Relaxed structures from a DFT study of interstitial H in amorphous In-Ga-Zn oxide (In:Ga:Zn = 1:2:1)

They can include metastable forms and reference structures, such as a clean host or a free molecule. Learned potentials proposed many of the starting structures, and made any amorphous part.

A periodic cell (Ga36HIn18O99Zn18, charge +1), relaxed in r2SCAN:
172
Lattice="12.8074 0 0 0 12.8074 0 0 0 12.8074" pbc="T T T"
Zn 2.523 9.602 0.002
O 2.613 11.653 0.022
Ga 12.567 8.35 0.142
O 10.103 0.173 0.162
O 4.171 8.495 0.227
O 8.51 2.651 0.328
Ga 1.603 5.527 0.367
Zn 5.976 9.502 0.42
O 11.459 9.851 0.483
Ga 8.35 12.284 0.539
O 2.629 1.827 0.747
O 6.993 6.583 0.703
O 8.538 10.421 0.725
O 5.598 11.421 0.693
O 0.36 12.578 0.737
In 4.751 6.407 0.82
Ga 11.251 5.468 0.89
O 5.589 1.698 1.202
O 11.389 7.305 1.237
Zn 11.752 1.13 1.381
O 1.114 9.183 1.375
O 0.156 5.056 1.524
Ga 1.977 0.359 1.626
In 4.107 3.115 1.581
O 2.742 6.313 1.661
O 9.725 4.999 1.833
Ga 9.178 3.21 1.937
Zn 8.242 6.268 2.032
In 12.479 10.776 1.996
O 5.29 4.769 2.051
O 7.859 0.075 2.175
O 6.589 8.965 2.189
Ga 8.279 9.582 2.373
In 5.705 12.631 2.441
O 10.707 2.372 2.536
In 2.382 8.029 2.726
O 3.429 12.651 2.691
O 11.246 12.376 2.791
O 0.71 1.235 2.866
Ga 10.963 7.821 2.944
O 9.101 7.921 2.917
O 7.951 3.01 3.259
Zn 9.398 12.602 3.338
Zn 0.436 5.591 3.375
O 3.356 9.73 3.353
O 3.183 2.906 3.457
O 11.578 9.443 3.486
O 4.582 7.128 3.611
O 0.954 11.477 3.602
Ga 5.589 5.503 3.68
O 9.006 10.619 3.758
Ga 1.424 2.596 3.886
O 7.421 5.821 3.866
In 5.311 9.092 3.864
Ga 2.759 11.382 3.897
O 6.161 11.056 4.004
O 11.692 6.618 4.141
Ga 12.507 12.783 4.118
O 5.787 1.067 4.198
Ga 11.332 2.972 4.158
O 0.15 3.857 4.158
O 1.668 6.807 4.413
Ga 7.459 1.73 4.506
Zn 8.302 4.296 4.702
Zn 8.232 7.33 4.794
O 8.884 0.665 5.019
In 3.945 1.622 4.974
O 10.198 4.16 5.046
Ga 10.72 10.095 4.989
O 11.828 1.434 5.074
O 4.716 4.795 5.136
Zn 3.428 6.265 5.092
O 6.995 8.701 5.218
Ga 7.75 10.469 5.161
O 3.589 12.271 5.354
O 1.874 1.822 5.504
Ga 10.872 5.764 5.598
O 11.659 11.603 5.583
Zn 5.24 11.424 5.739
O 7.208 3.098 5.84
O 1.519 9.393 5.939
O 9.601 6.992 6.094
In 0.458 7.543 6.125
O 4.603 9.511 6.064
O 9.284 9.877 6.165
O 11.687 8.986 6.366
In 10.526 0.62 6.542
O 6.965 11.441 6.514
O 12.295 5.725 6.728
Ga 0.154 10.508 6.745
O 1.213 12.027 6.745
O 3.922 7.105 6.819
Ga 0.987 1.043 6.929
O 4.633 2.408 6.879
In 5.733 4.384 6.932
Ga 3.013 8.851 6.95
O 6.845 6.174 6.966
In 6.004 8.109 7.069
Zn 3.045 11.933 7.238
Ga 9.824 8.478 7.264
H 5.03 1.669 7.368
Zn 7.793 2.428 7.543
O 9.704 2.296 7.654
O 12.217 1.153 7.792
O 1.807 4.719 7.936
O 1.698 7.591 7.951
Ga 7.806 12.007 7.98
O 9.603 12.23 8.012
O 2.329 1.432 8.136
Zn 3.009 3.237 8.221
Ga 3.022 6.166 8.235
O 8.02 8.108 8.245
Ga 0.052 4.956 8.342
O 3.102 10.19 8.257
O 4.653 12.315 8.339
Ga 7.998 6.102 8.435
O 7.267 4.042 8.521
O 4.385 4.789 8.508
O 7.363 0.889 8.737
O 9.787 5.665 8.676
O 0.131 10.17 8.661
Zn 10.142 3.778 8.786
O 5.282 8.786 8.9
O 10.405 8.711 8.991
Ga 5.011 10.627 9.111
Zn 9.365 1.061 9.201
O 7.015 11.051 9.409
O 12.036 3.573 9.454
Ga 1.777 10.386 9.525
Zn 12.438 1.48 9.628
O 12.479 6.216 9.571
In 3.459 0.73 9.704
Ga 11.576 9.882 9.949
In 8.15 9.323 10.014
O 3.126 6.559 10.081
O 3.408 2.852 10.218
O 2.112 12.028 10.188
O 7.653 5.844 10.334
In 10.606 6.878 10.29
In 1.159 7.381 10.315
Zn 6.564 0.066 10.354
O 9.129 3.003 10.437
Ga 7.566 3.972 10.365
O 10.678 0.875 10.547
In 4.426 4.656 10.728
In 4.451 8.239 10.832
O 9.883 10.601 10.789
O 2.145 9.163 10.854
O 4.552 10.468 10.894
O 0.831 1.299 11.104
O 12.047 8.439 11.064
O 12.398 11.369 11.051
O 4.861 0.46 11.196
Ga 12.018 4.033 11.317
O 6.217 3.34 11.421
O 9.086 7.874 11.451
O 6.627 8.733 11.457
Ga 10.785 12.081 11.498
O 5.302 6.352 11.557
O 0.942 4.452 11.699
Ga 1.064 12.342 11.736
In 2.084 2.768 11.837
Ga 7.268 6.982 11.763
Ga 9.841 2.02 11.932
O 10.95 5.433 11.868
O 7.586 0.473 11.952
Ga 4.373 11.792 12.191
O 1.044 7.105 12.398
Zn 9.815 9.351 12.491
O 11.408 2.763 12.55
Ga 6.761 2.044 12.681
O 3.366 4.438 12.722

A periodic cell (Ga36HIn18O99Zn18, charge +1), relaxed in HSE06:
172
Lattice="12.8074 0 0 0 12.8074 0 0 0 12.8074" pbc="T T T"
O 2.606 11.645 0.002
O 10.104 0.171 0.143
Ga 12.568 8.351 0.146
O 4.173 8.48 0.204
O 8.518 2.635 0.328
Ga 1.6 5.535 0.374
Zn 5.956 9.498 0.42
O 11.474 9.854 0.488
Ga 8.358 12.285 0.535
O 6.981 6.575 0.695
O 8.548 10.424 0.725
O 5.575 11.419 0.693
O 0.37 12.578 0.747
O 2.625 1.839 0.759
In 4.743 6.392 0.803
Ga 11.249 5.485 0.884
O 5.589 1.706 1.2
O 11.377 7.317 1.232
Zn 11.738 1.101 1.393
O 1.118 9.173 1.384
O 0.151 5.083 1.525
Ga 1.974 0.37 1.633
In 4.11 3.112 1.591
O 2.747 6.338 1.649
O 9.716 4.999 1.802
Ga 9.19 3.21 1.928
Zn 8.232 6.268 2.03
In 12.484 10.771 2.001
O 5.263 4.781 2.064
O 7.854 0.058 2.168
O 6.586 8.97 2.188
Ga 8.271 9.591 2.369
In 5.705 12.628 2.43
O 10.724 2.388 2.524
In 2.377 8.028 2.733
O 3.426 12.627 2.671
O 11.245 12.366 2.794
O 0.72 1.222 2.885
Ga 10.952 7.828 2.938
O 9.094 7.927 2.909
O 7.971 3.002 3.253
Zn 0.426 5.588 3.389
O 3.355 9.714 3.368
Zn 9.386 12.588 3.352
O 3.196 2.874 3.464
O 11.56 9.447 3.482
O 4.586 7.135 3.63
O 0.953 11.468 3.602
Ga 5.588 5.513 3.686
O 8.99 10.614 3.76
Ga 1.437 2.578 3.903
O 7.421 5.818 3.87
In 5.314 9.09 3.861
Ga 2.76 11.375 3.885
O 6.156 11.043 3.995
O 11.675 6.617 4.123
Ga 12.505 12.773 4.119
O 5.788 1.063 4.186
Ga 11.343 2.971 4.153
O 0.166 3.843 4.151
O 1.663 6.821 4.415
Ga 7.455 1.734 4.5
Zn 8.311 4.286 4.694
Zn 8.236 7.339 4.783
O 8.888 0.685 5.017
In 3.955 1.608 4.982
O 10.215 4.169 5.03
Ga 10.739 10.089 5.003
O 11.82 1.427 5.064
O 4.728 4.814 5.149
Zn 3.434 6.283 5.101
O 6.986 8.696 5.226
Ga 7.752 10.453 5.164
O 3.593 12.262 5.343
O 1.886 1.81 5.516
Ga 10.877 5.773 5.59
O 11.669 11.6 5.587
Zn 5.248 11.407 5.726
O 7.203 3.101 5.833
O 1.526 9.394 5.957
O 9.6 6.987 6.094
In 0.47 7.553 6.141
O 4.606 9.505 6.078
O 9.293 9.854 6.153
O 11.702 8.985 6.362
In 10.532 0.641 6.541
O 6.978 11.446 6.5
O 12.295 5.743 6.725
O 3.92 7.108 6.835
Ga 0.162 10.51 6.752
O 1.217 12.028 6.768
Ga 1.002 1.039 6.945
O 4.636 2.415 6.867
In 5.73 4.393 6.942
O 6.826 6.183 7.007
Ga 3.016 8.848 6.963
In 5.997 8.108 7.075
Zn 3.053 11.907 7.227
Ga 9.819 8.468 7.268
H 5.03 1.688 7.366
Zn 7.796 2.434 7.537
O 9.707 2.307 7.654
O 12.226 1.168 7.786
O 1.805 4.732 7.945
O 1.697 7.588 7.948
Ga 7.803 12.007 7.973
O 9.597 12.246 7.983
O 2.337 1.445 8.148
Zn 3.004 3.248 8.242
Ga 3.023 6.169 8.247
Ga 0.055 4.98 8.341
O 8.027 8.115 8.257
O 3.1 10.18 8.269
O 4.647 12.301 8.343
O 7.258 4.037 8.52
O 4.382 4.785 8.523
Ga 7.994 6.115 8.456
O 7.363 0.883 8.728
O 9.777 5.675 8.698
O 0.128 10.179 8.665
Zn 10.138 3.785 8.802
O 5.285 8.786 8.9
O 10.424 8.703 8.981
Ga 5.005 10.62 9.117
Zn 9.362 1.061 9.183
O 7.023 11.044 9.4
O 12.039 3.599 9.452
Ga 1.772 10.391 9.527
Zn 12.434 1.496 9.63
O 12.489 6.232 9.574
In 3.454 0.722 9.7
Ga 11.579 9.877 9.947
In 8.14 9.319 10.019
O 3.125 6.579 10.081
O 3.406 2.846 10.24
O 2.109 12.031 10.183
Zn 6.565 0.062 10.349
O 7.636 5.836 10.339
In 10.614 6.892 10.288
In 1.163 7.385 10.326
O 9.117 3.004 10.435
Ga 7.556 3.967 10.358
O 10.668 0.879 10.536
In 4.424 4.641 10.739
In 4.464 8.228 10.827
O 9.888 10.601 10.776
O 2.12 9.168 10.852
O 4.551 10.451 10.895
O 0.842 1.299 11.105
O 12.04 8.444 11.07
O 12.396 11.378 11.051
O 4.85 0.437 11.176
Ga 12.027 4.052 11.314
O 6.221 3.331 11.421
O 9.084 7.882 11.434
O 6.627 8.721 11.45
Ga 10.783 12.087 11.477
O 5.29 6.336 11.552
O 0.949 4.443 11.72
Ga 1.064 12.344 11.737
In 2.084 2.764 11.849
Ga 7.267 6.978 11.762
Ga 9.846 2.031 11.92
O 10.967 5.452 11.862
O 7.571 0.464 11.96
Ga 4.362 11.783 12.181
O 1.035 7.104 12.397
O 11.406 2.775 12.52
Zn 9.828 9.362 12.481
Ga 6.767 2.042 12.684
O 3.37 4.435 12.732
Zn 2.521 9.592 12.801

A periodic cell (Ga36HIn18O99Zn18, charge -1), relaxed in r2SCAN:
172
Lattice="12.8074 0 0 0 12.8074 0 0 0 12.8074" pbc="T T T"
O 10.135 0.189 0.138
Ga 12.613 8.335 0.138
O 4.17 8.535 0.244
O 8.546 2.688 0.313
Ga 1.642 5.502 0.314
Zn 5.97 9.559 0.438
O 11.482 9.816 0.508
Ga 8.384 12.307 0.537
O 5.594 11.486 0.647
O 2.611 1.865 0.729
O 7.019 6.63 0.73
O 8.56 10.455 0.723
O 0.364 12.572 0.727
In 4.776 6.462 0.843
Ga 11.311 5.436 0.874
O 5.592 1.756 1.18
Zn 11.759 1.113 1.34
O 11.521 7.254 1.252
O 1.155 9.187 1.358
O 0.217 4.99 1.492
Ga 1.986 0.372 1.589
In 4.078 3.138 1.593
O 2.756 6.317 1.631
O 9.769 5.012 1.819
Ga 9.226 3.227 1.918
O 5.295 4.782 2.023
In 12.535 10.766 1.995
Zn 8.306 6.335 2.052
O 7.876 0.098 2.165
O 6.554 9.09 2.225
Ga 8.29 9.586 2.374
In 5.716 12.695 2.386
O 10.755 2.379 2.494
O 3.474 12.671 2.593
In 2.458 8.049 2.7
O 9.178 7.973 2.711
O 11.274 12.343 2.79
O 0.73 1.237 2.85
Ga 10.993 7.825 2.914
O 7.985 2.99 3.221
Zn 0.49 5.57 3.334
O 3.385 9.8 3.28
Zn 9.408 12.539 3.324
O 3.205 2.914 3.498
O 4.601 7.19 3.546
O 11.664 9.419 3.492
Ga 5.61 5.553 3.63
O 1.035 11.508 3.599
O 7.453 5.796 3.836
O 9.039 10.588 3.784
Ga 1.458 2.549 3.92
In 5.292 9.209 3.946
Ga 2.864 11.468 3.875
Ga 11.377 2.95 4.124
O 11.731 6.608 4.121
O 6.298 11.139 4.078
Ga 12.545 12.776 4.102
O 5.787 1.128 4.161
O 0.194 3.84 4.155
O 1.707 6.801 4.371
Ga 7.488 1.741 4.509
Zn 8.336 4.255 4.661
O 8.92 0.669 4.95
O 11.817 1.409 5.043
O 10.233 4.139 4.998
Ga 10.775 10.065 4.975
O 4.77 4.862 5.092
Zn 3.478 6.314 5.081
O 6.997 8.584 5.143
In 4.015 1.813 5.154
Ga 7.781 10.313 5.218
Zn 7.965 6.963 5.282
O 3.8 12.33 5.277
O 1.873 1.719 5.519
Ga 10.916 5.732 5.563
O 11.746 11.562 5.586
Zn 5.756 12.192 5.631
O 7.228 3.119 5.821
O 1.516 9.344 5.909
O 4.481 9.463 6.009
O 9.662 6.933 6.14
In 0.466 7.501 6.076
O 9.355 9.805 6.138
O 11.72 8.94 6.372
In 10.492 0.607 6.505
H 6.721 0.427 6.553
O 12.338 5.668 6.698
Ga 0.215 10.491 6.735
O 3.939 7.061 6.842
O 6.837 10.757 6.775
O 1.421 11.918 6.793
In 5.699 4.406 6.943
O 6.864 6.252 6.909
Ga 2.984 8.757 6.941
Ga 1.055 0.9 6.971
O 4.519 2.625 6.968
Zn 3.328 11.556 6.978
In 6.027 8.341 7.073
Ga 9.907 8.455 7.268
O 9.661 2.275 7.636
Zn 7.697 2.387 7.558
O 12.207 0.931 7.75
Ga 7.531 12.114 7.832
O 9.379 12.225 7.832
O 1.676 7.557 7.932
O 1.864 4.745 7.992
Zn 3.077 3.253 8.152
O 8.068 8.116 8.245
O 2.035 1.597 8.348
Ga 0.097 4.957 8.342
Ga 3.068 6.181 8.286
O 3.143 10.059 8.289
O 4.675 12.229 8.291
Ga 7.995 6.127 8.439
O 7.313 4.108 8.489
O 4.498 4.94 8.615
Zn 10.128 3.756 8.749
O 9.784 5.661 8.701
O 0.149 10.19 8.653
O 7.372 0.951 8.875
O 10.458 8.705 8.995
O 5.389 8.791 8.976
Zn 9.359 0.941 9.13
Ga 5.081 10.624 9.163
O 12.054 3.557 9.4
In 3.536 0.747 9.495
Zn 12.556 1.491 9.522
Ga 1.811 10.452 9.493
O 7.001 11.132 9.471
O 12.486 6.22 9.556
In 8.137 9.379 9.989
Ga 11.609 9.882 9.953
O 3.123 6.662 10.112
O 2.145 12.098 10.149
O 3.502 2.855 10.183
Ga 7.595 4.017 10.341
O 7.631 5.893 10.337
In 10.611 6.877 10.291
In 1.149 7.433 10.283
Zn 6.587 0.083 10.422
O 9.166 3.092 10.441
O 10.658 0.891 10.489
In 4.487 4.66 10.748
O 9.906 10.618 10.771
In 4.46 8.249 10.856
O 2.059 9.242 10.868
O 4.513 10.458 10.914
O 12.411 11.378 11.044
O 4.826 0.472 11.119
O 0.748 1.325 11.148
O 12.049 8.437 11.074
Ga 12.044 4.012 11.277
O 6.263 3.388 11.425
O 9.096 7.905 11.441
O 6.645 8.782 11.491
Ga 10.8 12.118 11.453
O 0.973 4.418 11.645
O 5.313 6.381 11.594
In 2.141 2.735 11.747
Ga 1.078 12.371 11.698
Ga 7.287 7.031 11.783
Ga 9.848 2.049 11.876
O 11 5.43 11.853
O 7.603 0.522 11.993
Ga 4.351 11.841 12.148
O 1.072 7.085 12.364
O 11.405 2.778 12.528
Zn 9.833 9.375 12.491
Ga 6.798 2.107 12.694
O 3.373 4.43 12.697
Zn 2.528 9.646 12.781
O 2.603 11.696 12.802

A periodic cell (Ga36HIn18O99Zn18, charge -1), relaxed in HSE06:
172
Lattice="12.8074 0 0 0 12.8074 0 0 0 12.8074" pbc="T T T"
O 10.138 0.186 0.123
Ga 12.615 8.336 0.142
O 4.173 8.511 0.218
O 8.557 2.667 0.309
Ga 1.639 5.511 0.321
Zn 5.945 9.543 0.453
O 11.501 9.819 0.515
Ga 8.395 12.302 0.535
O 2.613 1.875 0.739
O 7.006 6.61 0.718
O 8.571 10.453 0.726
O 5.572 11.474 0.65
O 0.376 12.568 0.738
In 4.763 6.432 0.812
Ga 11.307 5.45 0.867
O 5.596 1.764 1.176
O 11.512 7.264 1.249
Zn 11.746 1.074 1.361
O 1.162 9.175 1.371
O 0.211 5.016 1.492
Ga 1.986 0.381 1.593
In 4.085 3.134 1.602
O 2.762 6.337 1.62
O 9.759 5.01 1.79
Ga 9.236 3.223 1.908
O 5.268 4.795 2.039
In 12.544 10.756 2.004
Zn 8.293 6.337 2.052
O 7.871 0.077 2.158
O 6.553 9.086 2.235
Ga 8.283 9.59 2.373
In 5.715 12.696 2.372
O 10.773 2.393 2.48
O 3.473 12.652 2.575
In 2.466 8.047 2.71
O 9.175 7.977 2.692
O 11.274 12.332 2.794
O 0.741 1.226 2.867
Ga 10.984 7.832 2.907
O 8.005 2.974 3.215
Zn 0.48 5.571 3.346
O 3.385 9.79 3.297
Zn 9.393 12.524 3.339
O 3.215 2.892 3.5
O 11.644 9.424 3.49
Ga 5.603 5.573 3.636
O 4.595 7.205 3.572
O 1.035 11.502 3.599
O 7.448 5.799 3.846
O 9.025 10.579 3.791
Ga 1.469 2.537 3.93
Ga 2.867 11.466 3.865
In 5.292 9.216 3.956
O 5.785 1.127 4.144
Ga 11.388 2.951 4.115
O 0.208 3.829 4.146
O 11.716 6.612 4.11
O 6.293 11.131 4.073
Ga 12.544 12.767 4.102
O 1.703 6.817 4.375
Ga 7.481 1.741 4.513
Zn 8.344 4.245 4.644
O 8.923 0.682 4.951
O 11.81 1.404 5.029
O 10.248 4.149 4.979
Ga 10.784 10.061 4.99
O 4.778 4.89 5.105
Zn 3.479 6.334 5.096
In 4.023 1.806 5.155
O 6.982 8.586 5.17
Ga 7.779 10.305 5.224
Zn 7.953 6.966 5.3
O 3.797 12.329 5.27
O 1.883 1.719 5.528
Ga 10.919 5.74 5.556
O 11.754 11.558 5.588
Zn 5.763 12.199 5.617
O 7.224 3.128 5.809
O 1.515 9.35 5.925
O 4.479 9.456 6.024
O 9.657 6.922 6.15
In 0.47 7.513 6.082
O 9.358 9.79 6.134
O 11.724 8.936 6.366
H 6.718 0.474 6.543
In 10.497 0.634 6.503
O 12.338 5.684 6.694
Ga 0.219 10.499 6.738
O 6.85 10.799 6.759
O 1.422 11.924 6.812
O 4.519 2.649 6.945
In 5.694 4.415 6.948
O 6.856 6.258 6.935
O 3.943 7.066 6.866
Ga 1.068 0.905 6.981
Ga 2.976 8.757 6.956
Zn 3.329 11.547 6.974
In 5.998 8.317 7.076
Ga 9.907 8.448 7.271
Zn 7.687 2.38 7.543
O 9.656 2.288 7.628
O 12.216 0.967 7.74
Ga 7.553 12.112 7.839
O 9.394 12.247 7.817
O 1.671 7.549 7.912
O 1.868 4.751 8.003
Zn 3.086 3.255 8.161
O 2.064 1.593 8.344
Ga 0.106 4.982 8.337
Ga 3.068 6.183 8.299
O 8.075 8.118 8.262
O 3.135 10.052 8.301
O 4.662 12.221 8.3
O 7.305 4.101 8.482
Ga 7.996 6.139 8.453
O 4.49 4.929 8.635
O 0.139 10.204 8.65
O 9.776 5.668 8.722
Zn 10.13 3.762 8.754
O 7.377 0.936 8.872
O 10.479 8.693 8.985
O 5.4 8.797 8.969
Zn 9.361 0.958 9.116
Ga 5.075 10.621 9.162
O 12.06 3.584 9.396
In 3.526 0.731 9.506
Zn 12.549 1.505 9.528
Ga 1.798 10.459 9.491
O 7.008 11.117 9.467
O 12.501 6.235 9.561
In 8.123 9.367 9.996
Ga 11.61 9.878 9.953
O 3.123 6.717 10.099
O 2.138 12.098 10.148
O 3.499 2.839 10.209
Ga 7.594 4.008 10.325
O 7.62 5.88 10.338
In 10.62 6.89 10.287
In 1.151 7.445 10.295
Zn 6.59 0.07 10.419
O 9.161 3.087 10.435
O 10.652 0.894 10.484
In 4.505 4.619 10.757
In 4.494 8.233 10.847
O 9.907 10.613 10.763
O 1.993 9.266 10.875
O 4.505 10.432 10.909
O 12.404 11.387 11.041
O 4.822 0.44 11.106
O 0.764 1.322 11.145
O 12.033 8.438 11.083
Ga 12.057 4.039 11.268
O 6.276 3.37 11.415
O 9.092 7.908 11.426
Ga 10.794 12.119 11.435
O 6.644 8.76 11.489
O 5.303 6.352 11.58
O 0.985 4.416 11.661
Ga 1.076 12.366 11.7
In 2.136 2.733 11.762
O 11.014 5.45 11.846
Ga 7.294 7.019 11.781
Ga 9.865 2.063 11.867
O 7.588 0.503 12.004
Ga 4.342 11.82 12.141
O 1.067 7.087 12.362
O 11.411 2.799 12.495
Zn 9.848 9.381 12.485
Ga 6.809 2.097 12.693
O 3.384 4.429 12.706
Zn 2.523 9.629 12.769
O 2.599 11.687 12.787

A periodic cell (Ga36In18O99Zn18), relaxed in r2SCAN:
171
Lattice="12.8074 0 0 0 12.8074 0 0 0 12.8074" pbc="T T T"
Ga 12.561 8.323 0.148
O 10.087 0.159 0.155
O 4.139 8.507 0.238
O 8.503 2.642 0.32
Ga 1.602 5.493 0.332
Zn 5.944 9.514 0.448
O 11.44 9.811 0.507
Ga 8.334 12.27 0.535
O 5.581 11.442 0.622
O 2.601 1.84 0.728
O 6.987 6.558 0.727
O 8.506 10.416 0.743
O 0.343 12.553 0.734
In 4.744 6.42 0.837
Ga 11.257 5.43 0.886
O 5.572 1.715 1.205
O 11.438 7.255 1.258
Zn 11.736 1.11 1.351
O 1.109 9.17 1.369
O 0.167 5 1.503
Ga 1.964 0.353 1.588
In 4.058 3.117 1.584
O 2.729 6.296 1.644
O 9.719 4.984 1.829
Ga 9.174 3.2 1.925
O 5.263 4.754 2.042
In 12.479 10.752 2.001
Zn 8.255 6.305 2.068
O 7.835 0.083 2.167
O 6.526 8.967 2.222
Ga 8.238 9.542 2.386
In 5.672 12.642 2.373
O 10.693 2.347 2.521
O 3.443 12.607 2.582
In 2.391 8.019 2.709
O 9.114 7.929 2.807
O 11.232 12.343 2.789
O 0.71 1.212 2.86
Ga 10.943 7.809 2.938
O 7.928 2.971 3.236
Zn 0.434 5.562 3.348
O 3.334 9.74 3.328
Zn 9.375 12.544 3.325
O 3.177 2.876 3.483
O 11.594 9.414 3.506
O 4.566 7.136 3.608
O 0.966 11.473 3.601
Ga 5.565 5.504 3.659
O 8.998 10.578 3.776
Ga 1.42 2.541 3.916
O 7.403 5.782 3.866
In 5.258 9.136 3.947
O 6.202 11.063 3.942
Ga 2.785 11.417 3.857
Ga 11.332 2.947 4.135
O 0.151 3.827 4.145
O 11.691 6.599 4.139
Ga 12.502 12.763 4.102
O 5.77 1.002 4.311
O 1.658 6.784 4.389
Ga 7.469 1.706 4.505
Zn 8.287 4.242 4.685
O 8.873 0.622 5.003
O 11.796 1.403 5.045
O 10.186 4.133 5.015
Ga 10.711 10.062 4.996
O 4.706 4.78 5.107
Zn 3.409 6.241 5.081
In 3.971 1.856 5.174
Zn 7.969 7.048 5.2
O 6.961 8.662 5.249
Ga 7.746 10.393 5.184
O 3.625 12.332 5.278
Zn 5.5 12.059 5.464
O 1.844 1.794 5.551
Ga 10.874 5.726 5.582
O 11.684 11.563 5.589
O 7.192 3.062 5.832
O 1.47 9.361 5.918
O 9.62 6.946 6.131
In 0.423 7.507 6.091
O 4.516 9.484 6.065
O 9.277 9.853 6.189
O 11.657 8.944 6.384
In 10.505 0.594 6.521
O 6.954 11.434 6.488
O 12.3 5.667 6.711
Ga 0.153 10.495 6.749
O 3.907 7.051 6.817
O 1.315 11.952 6.803
O 6.862 6.164 6.868
Ga 2.955 8.785 6.929
Ga 1.012 0.95 6.972
O 4.511 2.562 7.02
In 5.668 4.348 6.956
Zn 3.202 11.631 7.031
In 5.905 8.109 7.08
Ga 9.843 8.454 7.272
O 9.665 2.278 7.631
Zn 7.724 2.401 7.565
O 12.183 1.017 7.764
O 1.669 7.563 7.915
O 1.837 4.738 7.988
Ga 7.793 11.981 7.972
O 9.592 12.19 7.986
Zn 3.045 3.246 8.168
O 7.997 8.061 8.236
Ga 3.029 6.18 8.287
O 3.086 10.081 8.287
O 4.649 12.222 8.26
O 2.02 1.585 8.359
Ga 0.072 4.951 8.351
Ga 7.977 6.077 8.428
O 7.281 4.074 8.509
O 4.471 4.946 8.605
O 9.768 5.641 8.695
O 0.1 10.165 8.661
O 7.391 0.859 8.754
Zn 10.14 3.751 8.765
O 5.319 8.751 8.941
O 10.364 8.706 9.015
Ga 5.005 10.585 9.096
Zn 9.399 1.024 9.167
O 12.039 3.557 9.433
O 7.012 11.02 9.399
In 3.52 0.735 9.497
O 12.463 6.235 9.544
Ga 1.755 10.44 9.512
Zn 12.555 1.478 9.551
In 8.134 9.284 10.008
Ga 11.556 9.871 9.962
O 3.089 6.648 10.115
O 2.118 12.089 10.146
O 3.486 2.845 10.188
Zn 6.57 0.051 10.349
O 7.628 5.852 10.342
In 10.589 6.85 10.302
In 1.121 7.424 10.307
O 9.131 3.012 10.432
Ga 7.577 3.982 10.362
O 10.677 0.879 10.538
In 4.464 4.645 10.742
O 9.87 10.598 10.803
In 4.438 8.233 10.855
O 2.038 9.23 10.876
O 4.516 10.438 10.871
O 4.833 0.44 11.094
O 12.008 8.422 11.076
O 12.393 11.356 11.053
O 0.737 1.316 11.172
Ga 12.024 3.98 11.315
O 6.236 3.344 11.426
O 9.074 7.859 11.468
O 6.619 8.733 11.487
Ga 10.782 12.089 11.48
O 5.29 6.356 11.585
O 0.95 4.405 11.669
Ga 1.059 12.354 11.705
In 2.129 2.728 11.755
Ga 7.255 6.98 11.789
Ga 9.83 2.01 11.912
O 10.966 5.399 11.86
O 7.562 0.469 11.96
Ga 4.34 11.802 12.12
O 1.026 7.076 12.384
Zn 9.789 9.352 12.507
O 11.374 2.758 12.575
Ga 6.758 2.048 12.685
O 3.359 4.422 12.704
Zn 2.493 9.622 12.797
O 2.594 11.67 12.787
